Relaxed structures from a DFT study of Si on As's site at the Ga core of the 90° Shockley partial in GaAs (F-43m)

They can include metastable forms and reference structures, such as a clean host or a free molecule. Learned potentials proposed many of the starting structures, and made any amorphous part.

The defect in the dipole's cell (As287Ga288Si, charge +1), relaxed in r2SCAN:
576
Lattice="19.6274 -19.6999 0.0151 21.968 19.6999 -0.0305 0 0 16.0337" pbc="T T T"
As 20.435 -16.822 0.021
Ga 22.719 -15.98 0.024
As 15.68 -13.539 0.015
As 22.617 -13.527 0.016
Ga 18 -12.712 0.016
Ga 24.891 -12.656 0.007
As 10.985 -10.258 0.025
As 17.97 -10.254 0.008
As 24.874 -10.217 0.001
Ga 20.287 -9.432 0.006
As 20.325 -6.975 0
As 27.201 -6.975 -0.004
Ga 29.508 -6.195 0.015
Ga 22.64 -6.146 -0.002
Ga 8.667 -6.045 0.021
As 29.565 -3.739 0.009
As 8.682 -3.553 0.026
Ga 3.838 -2.865 0.026
Ga 1.119 0.422 0.037
As 35.446 2.822 0.007
As 7.58 3.041 0.007
Ga 23.459 3.714 -0.013
Ga 37.758 3.706 -0.006
As 16.661 6.123 -0.008
As 30.599 6.104 0.032
As 23.579 6.17 -0.007
Ga 18.965 6.956 -0.01
Ga 25.913 6.99 0.001
Ga 32.938 6.954 0.003
As 12.134 9.414 -0.014
As 19.01 9.411 -0.002
As 25.965 9.456 -0.001
Ga 14.431 10.204 0.022
Ga 21.312 10.251 -0.008
Ga 28.296 10.291 0.013
As 21.288 12.711 -0.009
As 28.304 12.77 -0.001
Ga 16.695 13.46 -0.01
Ga 23.594 13.541 -0.009
As 23.496 15.999 -0.015
Ga 18.86 16.794 -0.017
As 3.474 -0.411 0.106
Ga 7.666 0.641 0.137
Ga 30.582 3.619 0.085
As 14.409 12.643 0.066
Ga 31.877 -3.017 0.215
As 32.432 -0.628 0.727
As 34.729 -0.62 1.744
Ga 10.912 0.632 1.732
As 12.28 -3.646 1.911
As 28.787 -0.472 1.943
As 14.974 -0.392 1.907
Ga 24.312 0.431 1.924
As 16.985 -16.821 2.017
Ga 19.286 -15.983 2.025
As 19.169 -13.534 2.018
As 26.028 -13.45 2.013
Ga 14.473 -12.754 2.021
Ga 21.47 -12.707 2.02
As 14.47 -10.275 2.014
As 21.438 -10.255 2.009
As 28.302 -10.232 1.992
Ga 30.617 -9.5 2
Ga 9.819 -9.396 2.032
Ga 16.803 -9.442 2.015
Ga 23.736 -9.421 2.01
As 30.61 -7.074 2.005
As 16.846 -6.974 2.013
As 23.769 -6.971 2.001
As 9.841 -6.903 2.025
Ga 19.18 -6.155 2.005
Ga 26.073 -6.164 1.998
Ga 12.2 -6.107 1.972
As 5.075 -3.65 2.029
As 19.305 -3.695 2.003
As 26.166 -3.709 1.991
Ga 35.114 -3.039 2.008
Ga 21.639 -2.858 1.991
Ga 28.471 -2.929 2.009
Ga 7.416 -2.796 2.04
Ga 14.668 -2.84 1.974
As 21.954 -0.41 1.971
Ga 17.337 0.402 1.956
Ga 39.28 0.428 1.978
As 17.662 2.849 1.98
As 4.229 2.89 2.021
As 24.623 2.876 1.979
As 10.866 3.035 1.985
Ga 34.155 3.57 2.011
Ga 19.981 3.689 1.982
Ga 26.999 3.673 1.993
Ga 6.453 3.828 2.031
Ga 13.192 3.754 1.97
As 20.108 6.145 1.993
As 27.083 6.142 1.998
As 34.1 6.069 1.998
As 13.243 6.19 1.989
Ga 29.432 6.943 2.04
Ga 8.692 7.043 1.96
Ga 15.55 6.958 1.998
Ga 22.422 6.985 1.994
As 15.573 9.399 2.019
As 22.473 9.445 1.998
As 29.465 9.432 2.017
Ga 17.865 10.226 2.002
Ga 24.792 10.276 1.999
As 17.836 12.677 2.004
As 24.782 12.741 1.996
Ga 20.123 13.516 1.995
Ga 27.106 13.581 2.001
As 20.018 15.971 1.986
Ga 22.299 16.812 1.985
As 21.97 19.269 1.995
Ga 32.896 -6.302 2.113
Ga 4.66 0.45 2.092
As 31.705 2.771 2.138
As 32.861 -3.872 2.239
As 7.114 -0.323 2.27
Ga 31.032 0.397 2.453
As 11.679 -0.394 3.801
Ga 11.164 -2.816 3.933
As 38.086 -0.435 3.921
Ga 27.64 0.408 3.897
Ga 35.7 0.411 3.883
As 20.437 -16.825 4.028
Ga 22.72 -15.984 4.047
As 15.677 -13.552 4.02
As 22.612 -13.536 4.026
Ga 17.998 -12.723 4.02
Ga 24.892 -12.69 4.037
As 10.983 -10.268 4.03
As 17.973 -10.265 4.013
As 24.859 -10.251 4.017
Ga 27.155 -9.46 4.003
Ga 13.313 -9.414 4.017
Ga 20.289 -9.44 4.013
As 20.33 -6.983 4.004
As 27.159 -7.03 4.003
As 13.341 -6.933 4.004
Ga 29.471 -6.329 4.009
Ga 15.687 -6.12 4.012
Ga 22.64 -6.148 4.003
Ga 8.677 -6.024 4.036
As 29.464 -3.915 3.997
As 36.247 -3.772 4.031
As 15.786 -3.65 4.015
As 22.76 -3.694 3.992
As 8.693 -3.513 4.048
Ga 3.814 -2.879 4.023
Ga 18.156 -2.854 4.001
Ga 25.073 -2.869 3.99
As 3.467 -0.421 4.038
As 18.427 -0.404 4.001
As 25.339 -0.417 3.961
Ga 1.138 0.424 4.002
Ga 14.01 0.414 3.99
Ga 20.804 0.422 3.98
As 28.141 2.831 4.02
As 14.262 2.871 3.968
As 21.122 2.869 3.982
As 35.416 2.853 3.999
As 7.542 3.035 4.038
Ga 16.566 3.683 3.99
Ga 23.463 3.702 3.982
Ga 37.756 3.693 3.984
Ga 9.798 3.894 4.021
As 16.667 6.135 4.003
As 23.582 6.163 3.992
As 9.822 6.3 3.976
Ga 32.938 6.939 4.011
Ga 12.135 7.015 3.997
Ga 18.971 6.959 3.998
Ga 25.916 6.986 3.998
As 12.132 9.443 4.003
As 19.011 9.411 4.002
As 25.967 9.456 4
Ga 14.441 10.192 4.032
Ga 21.31 10.25 4.002
Ga 28.3 10.295 4.013
As 21.283 12.706 3.999
As 28.31 12.78 4.005
Ga 16.696 13.477 4.016
Ga 23.587 13.533 3.997
As 23.48 15.989 3.989
Ga 18.863 16.813 3.982
Ga 30.564 3.611 4.132
As 30.592 6.096 4.074
As 14.429 12.621 4.075
Ga 31.674 -3.043 4.243
Ga 8.07 0.666 4.4
As 31.156 -0.639 4.77
Ga 10.28 0.633 5.479
As 28.849 -0.618 5.756
As 34.785 -0.484 5.931
Ga 39.264 0.414 5.935
As 10.927 2.961 5.944
As 16.961 -16.833 6.022
Ga 19.27 -16 6.032
As 19.159 -13.546 6.027
As 26.03 -13.482 6.049
Ga 14.51 -12.716 6.026
Ga 21.463 -12.719 6.032
As 14.491 -10.252 6.015
As 21.431 -10.264 6.02
As 28.3 -10.227 6.014
Ga 30.612 -9.48 6.027
Ga 9.818 -9.404 6.035
Ga 16.819 -9.431 6.014
Ga 23.727 -9.429 6.019
As 30.608 -7.051 6.034
As 16.861 -6.971 6.001
As 23.756 -6.982 6.01
As 9.832 -6.912 6.038
Ga 19.191 -6.151 6.003
Ga 26.059 -6.19 6.008
Ga 12.18 -6.075 6.016
As 5.008 -3.704 6.029
As 19.319 -3.695 5.989
As 26.128 -3.746 6.003
As 12.232 -3.586 6.017
Ga 28.429 -3.022 5.981
Ga 21.649 -2.857 5.994
Ga 35.089 -2.948 6.019
Ga 7.31 -2.819 6.037
Ga 14.641 -2.793 6.035
As 21.948 -0.409 5.976
Ga 17.296 0.416 6.036
Ga 24.277 0.443 5.974
As 4.217 2.882 6.04
As 17.68 2.86 5.996
As 24.601 2.886 5.995
Ga 13.221 3.734 5.987
Ga 19.999 3.688 5.99
Ga 26.963 3.699 5.995
Ga 34.234 3.685 6.041
As 20.113 6.146 6.001
As 34.153 6.146 6.014
As 13.251 6.176 5.99
As 27.068 6.159 6.01
Ga 8.686 7.044 5.999
Ga 15.553 6.963 6.013
Ga 22.426 6.976 5.998
Ga 29.414 6.969 6.049
As 15.577 9.403 6.034
As 22.468 9.434 6.004
As 29.456 9.445 6.025
Ga 17.872 10.221 6.008
Ga 24.784 10.255 6.005
As 17.849 12.667 6.008
As 24.758 12.714 6.003
Ga 20.128 13.528 6.002
Ga 27.073 13.54 6.005
As 20.022 15.986 5.991
Ga 22.306 16.824 5.994
As 21.996 19.284 5.978
Ga 32.905 -6.291 6.09
As 6.736 -0.409 6.145
As 14.896 -0.336 6.141
Ga 4.463 0.422 6.09
Ga 6.468 3.78 6.067
As 32.875 -3.857 6.171
As 31.905 2.821 6.153
Ga 32.556 0.441 6.462
As 10.168 -0.401 7.718
Ga 10.828 -2.793 7.928
As 25.49 -0.411 7.919
Ga 27.887 0.422 7.889
Ga 35.941 0.387 7.887
As 20.425 -16.828 8.042
As 15.682 -13.546 8.032
As 22.616 -13.533 8.037
Ga 18.001 -12.717 8.032
Ga 24.893 -12.664 8.038
As 10.982 -10.259 8.043
As 17.973 -10.259 8.02
As 24.873 -10.221 8.025
Ga 13.317 -9.429 8.018
Ga 20.289 -9.433 8.022
Ga 27.173 -9.41 8.015
As 13.362 -6.956 7.995
As 20.33 -6.975 8.011
As 27.2 -6.968 8.017
Ga 29.509 -6.195 8.031
Ga 8.601 -6.122 8.043
Ga 15.709 -6.149 8.005
Ga 22.642 -6.14 8.012
As 36.241 -3.796 8.006
As 15.837 -3.693 7.987
As 22.766 -3.681 8.001
As 29.567 -3.738 8.025
Ga 3.82 -2.866 8.047
Ga 18.193 -2.871 7.996
Ga 25.083 -2.853 8
As 18.523 -0.425 7.976
As 38.242 -0.44 7.975
Ga 20.842 0.425 7.974
As 35.445 2.82 8.024
As 7.622 2.882 8.025
As 21.129 2.873 7.999
As 28.174 2.86 7.978
As 14.356 3 8.003
Ga 23.461 3.711 8.001
Ga 37.759 3.7 8.011
Ga 9.858 3.793 7.964
Ga 16.637 3.752 8.003
As 30.597 6.103 8.048
As 9.83 6.225 7.978
As 16.706 6.186 8.016
As 23.575 6.165 8.009
Ga 12.132 6.99 7.995
Ga 19.001 6.992 8.008
Ga 25.906 6.977 8.016
Ga 32.936 6.952 8.02
As 12.134 9.418 8.003
As 19.025 9.438 8.016
As 25.947 9.437 8.016
Ga 14.432 10.208 8.04
Ga 21.323 10.265 8.009
Ga 28.274 10.257 8.031
As 21.289 12.72 8.009
As 28.253 12.722 8.018
Ga 16.697 13.463 8.006
Ga 23.592 13.542 8.009
As 23.485 15.998 8.004
Ga 18.865 16.796 8.001
Ga 22.709 -15.99 8.05
As 8.513 -3.663 8.051
As 3.457 -0.415 8.132
Ga 1.114 0.416 8.06
Ga 7.885 0.397 8.135
Ga 30.579 3.619 8.101
As 14.411 12.646 8.083
Ga 31.879 -3.017 8.232
Ga 13.86 0.62 8.242
As 32.433 -0.628 8.745
Ga 11.641 0.618 9.341
As 34.731 -0.62 9.762
As 12.257 -3.576 9.873
Ga 24.322 0.434 9.934
As 10.967 2.944 9.931
As 16.982 -16.824 10.038
Ga 19.282 -15.987 10.044
As 19.167 -13.536 10.036
As 26.04 -13.5 10.02
Ga 14.473 -12.761 10.034
Ga 21.468 -12.708 10.035
As 14.474 -10.283 10.022
As 21.437 -10.254 10.026
As 28.3 -10.236 10.008
Ga 30.614 -9.499 10.015
Ga 16.806 -9.448 10.024
Ga 23.733 -9.414 10.025
As 30.609 -7.074 10.022
As 16.854 -6.983 10.014
As 23.767 -6.965 10.018
As 9.838 -6.901 10.039
Ga 19.185 -6.157 10.015
Ga 26.071 -6.157 10.017
Ga 12.19 -6.061 9.964
As 19.319 -3.697 10.006
As 26.164 -3.703 10.009
Ga 35.115 -3.039 10.026
Ga 21.649 -2.853 10.002
Ga 28.471 -2.928 10.025
Ga 14.698 -2.819 9.969
As 28.782 -0.47 9.959
As 15.215 -0.406 9.999
As 21.97 -0.405 9.973
Ga 17.5 0.411 10.009
Ga 39.286 0.426 10.003
As 4.235 2.875 10.034
As 17.709 2.868 10.006
As 24.625 2.879 9.997
Ga 34.153 3.568 10.028
Ga 20.012 3.701 10.009
Ga 26.999 3.674 10.011
Ga 6.486 3.756 9.997
Ga 13.211 3.825 9.982
As 27.082 6.142 10.016
As 34.099 6.067 10.015
As 13.268 6.243 10.014
As 20.124 6.155 10.013
Ga 8.689 7.037 9.97
Ga 15.573 6.989 10.021
Ga 22.432 6.99 10.015
As 15.585 9.423 10.039
As 22.475 9.447 10.016
As 29.465 9.431 10.035
Ga 17.875 10.242 10.022
Ga 24.79 10.273 10.02
As 17.842 12.689 10.023
As 24.772 12.734 10.017
Ga 20.128 13.523 10.016
Ga 27.09 13.569 10.026
As 20.021 15.977 10.007
Ga 22.303 16.815 10.01
As 21.979 19.272 10.029
Ga 9.821 -9.394 10.051
Ga 32.896 -6.302 10.13
As 5.042 -3.668 10.055
Ga 7.361 -2.79 10.104
Ga 4.665 0.431 10.12
Ga 29.433 6.943 10.059
As 31.703 2.772 10.154
As 32.861 -3.871 10.257
As 7.05 -0.336 10.294
Ga 31.028 0.398 10.468
As 11.756 -0.344 11.653
Ga 11.227 -2.746 11.938
As 38.085 -0.434 11.942
Ga 27.638 0.409 11.917
Ga 35.699 0.412 11.901
Ga 9.841 3.839 11.94
As 20.439 -16.825 12.047
Ga 22.724 -15.988 12.047
As 15.676 -13.552 12.037
As 22.613 -13.537 12.04
Ga 17.996 -12.722 12.036
Ga 24.895 -12.695 12.022
As 10.984 -10.268 12.047
As 17.972 -10.264 12.029
As 24.859 -10.254 12.024
Ga 27.155 -9.46 12.016
Ga 13.314 -9.415 12.015
Ga 20.287 -9.438 12.028
As 20.328 -6.981 12.02
As 27.157 -7.029 12.02
As 13.347 -6.936 11.982
Ga 29.469 -6.329 12.026
Ga 15.699 -6.139 12.012
Ga 22.638 -6.143 12.019
As 29.462 -3.914 12.014
As 15.816 -3.679 11.996
As 22.758 -3.689 12.01
Ga 18.182 -2.865 12.007
Ga 25.072 -2.865 12.01
As 18.543 -0.42 12.038
As 25.335 -0.412 11.982
Ga 1.151 0.423 12.042
Ga 14.068 0.379 11.982
Ga 20.88 0.423 12.012
As 28.14 2.832 12.039
As 14.273 2.861 11.966
As 21.139 2.875 12.012
As 35.415 2.853 12.017
As 7.58 2.991 12.023
Ga 16.565 3.681 12.001
Ga 23.474 3.708 12.007
Ga 37.754 3.693 12.002
As 16.676 6.136 12.02
As 23.589 6.169 12.015
As 9.836 6.262 11.96
Ga 32.938 6.94 12.029
Ga 12.131 7.028 12.011
Ga 18.976 6.962 12.015
Ga 25.922 6.991 12.018
As 19.015 9.414 12.021
As 12.129 9.453 12.022
As 25.973 9.461 12.02
Ga 21.314 10.253 12.021
Ga 28.306 10.303 12.03
As 21.286 12.709 12.02
As 28.322 12.79 12.023
Ga 16.696 13.479 12.036
Ga 23.589 13.535 12.02
As 23.484 15.991 12.017
Ga 18.862 16.814 12.002
Ga 8.691 -6.003 12.052
As 36.247 -3.77 12.05
As 8.73 -3.49 12.059
Ga 3.818 -2.875 12.055
As 3.483 -0.418 12.081
As 30.592 6.097 12.092
Ga 14.441 10.196 12.051
As 14.429 12.624 12.094
Ga 30.563 3.611 12.15
Ga 31.673 -3.043 12.259
Ga 8.168 0.621 12.365
As 31.153 -0.639 12.786
Ga 10.407 0.59 13.465
As 28.845 -0.62 13.775
As 34.781 -0.484 13.947
As 10.913 2.969 13.918
As 16.963 -16.829 14.041
Ga 19.272 -15.996 14.047
As 19.159 -13.542 14.045
As 26.032 -13.461 14.042
Ga 14.509 -12.712 14.04
Ga 21.462 -12.716 14.042
As 21.428 -10.262 14.036
As 14.488 -10.247 14.024
As 28.305 -10.239 14.021
Ga 30.611 -9.478 14.045
Ga 16.817 -9.431 14.031
Ga 23.726 -9.43 14.028
As 16.858 -6.973 14.019
As 23.753 -6.983 14.025
As 9.851 -6.902 14.048
Ga 19.189 -6.154 14.023
Ga 26.058 -6.191 14.025
Ga 12.209 -6.101 14.001
As 19.318 -3.699 14.013
As 26.125 -3.747 14.022
As 12.291 -3.639 13.987
Ga 28.426 -3.024 13.999
Ga 14.678 -2.856 14.013
Ga 21.65 -2.859 14.017
Ga 35.086 -2.948 14.036
As 21.968 -0.412 14.025
Ga 17.376 0.407 14.032
Ga 24.29 0.444 14.009
Ga 39.259 0.417 13.956
As 4.23 2.889 14.045
As 17.669 2.855 14.013
As 24.608 2.888 14.02
Ga 13.2 3.735 13.961
Ga 19.991 3.689 14.014
Ga 26.967 3.702 14.017
Ga 6.467 3.811 14.001
As 20.112 6.145 14.02
As 34.153 6.147 14.031
As 13.25 6.176 13.998
As 27.073 6.164 14.03
Ga 8.701 7.028 13.98
Ga 15.549 6.959 14.024
Ga 22.427 6.98 14.019
As 22.474 9.438 14.023
As 29.462 9.453 14.042
Ga 17.871 10.218 14.025
Ga 24.792 10.265 14.025
As 17.848 12.664 14.027
As 24.775 12.727 14.022
Ga 20.127 13.526 14.021
Ga 27.095 13.56 14.025
As 20.021 15.985 14.011
Ga 22.305 16.824 14.016
As 21.99 19.283 14.001
Ga 9.823 -9.395 14.053
As 30.607 -7.049 14.053
Ga 32.904 -6.291 14.107
As 5.053 -3.68 14.051
Ga 7.385 -2.827 14.077
As 15.018 -0.41 14.063
Ga 4.515 0.434 14.118
Ga 34.233 3.686 14.058
Ga 29.418 6.974 14.069
As 15.576 9.4 14.051
As 32.873 -3.857 14.189
As 6.843 -0.393 14.169
As 31.905 2.821 14.17
Ga 32.553 0.44 14.477
Si 11.231 -0.324 15.628
As 25.495 -0.415 15.948
Ga 27.89 0.421 15.91
Ga 35.935 0.388 15.903
Ga 9.876 3.819 15.943
Ga 13.322 -9.431 16.035
Ga 27.178 -9.419 16.024
As 13.364 -6.963 16.011
Ga 15.709 -6.153 16.029
As 36.237 -3.798 16.023
As 15.83 -3.697 16.018
As 22.763 -3.687 16.025
Ga 18.184 -2.879 16.02
Ga 25.081 -2.856 16.021
Ga 11.094 -2.706 15.961
As 18.501 -0.431 16.02
As 38.233 -0.441 15.99
Ga 13.677 0.436 15.955
Ga 20.828 0.422 16.013
As 14.22 2.865 15.99
As 21.123 2.87 16.018
As 28.178 2.86 15.997
Ga 16.539 3.667 16.014
As 9.827 6.242 15.988
Ga 12.136 6.986 16.004
